Relaxed point defects in Hf5TaC4 (C2/m)

Each is one defect in a periodic cell, named by the atoms that it adds and removes. Nearby atoms may have rearranged, and its site needn't be the most stable one. Unless it was free, the lattice is the bulk crystal's, which may come from another functional.

Sb in place of one C atom (C23Hf30SbTa6), relaxed in r2SCAN:
60
Lattice="5.4246 -4.8916 6.3132 5.4246 4.8916 6.3132 -3.1483 0 12.6518" pbc="T T T"
Ta -0.755 0.002 3.136
C 1.426 0.002 3.769
Hf 2.905 -3.263 7.41
Hf 2.884 0.002 7.419
Hf 2.905 3.267 7.41
C 5.042 -3.242 7.921
C 5.036 0.002 7.924
C 5.042 3.247 7.921
Hf 7.187 -3.222 8.582
Hf 7.207 0.002 8.55
Hf 7.187 3.227 8.582
C 2.454 -1.625 8.859
C 2.454 1.63 8.859
Ta 4.658 -1.622 9.432
Ta 4.658 1.626 9.432
Ta -2.35 0.002 9.486
C -0.157 0.002 9.96
C 6.826 -1.608 10.081
C 6.826 1.613 10.081
Hf 2.092 -3.252 10.386
Hf 2.092 0.002 10.401
Hf 2.092 3.256 10.386
C 4.289 -3.332 10.952
C 4.261 0.002 10.984
C 4.288 3.337 10.952
Hf 6.438 -3.262 11.529
Hf -0.478 -1.613 11.506
Hf 6.379 0.002 11.539
Hf -0.478 1.617 11.506
Hf 6.437 3.267 11.529
Hf 3.846 -1.864 12.4
Hf 3.846 1.869 12.4
Hf -3.003 0.002 12.717
Hf 0.746 0.002 13.756
Sb 3.3 0.002 14.096
C 3.381 -3.287 14.25
C 3.381 3.292 14.25
Hf 5.606 -3.258 14.783
Hf 5.811 0.002 14.839
Hf 5.606 3.262 14.783
C 7.946 0.002 15.199
C 0.837 -1.654 15.356
C 0.837 1.659 15.356
Ta 3.029 -1.807 15.98
Ta 3.029 1.812 15.979
C 5.278 -1.639 16.321
C 5.278 1.643 16.321
Hf 0.534 0.002 16.827
C 2.728 -3.29 17.437
C 2.729 0.002 17.405
C 2.728 3.295 17.437
Hf 4.922 0.002 17.814
Hf 9.206 0.002 18.944
Hf 2.358 -1.618 19.02
Hf 2.358 1.623 19.02
Hf 6.619 -1.635 20.132
Hf 6.619 1.64 20.132
C 6.297 0.002 21.631
Hf 5.927 -1.593 23.172
Hf 5.927 1.598 23.172
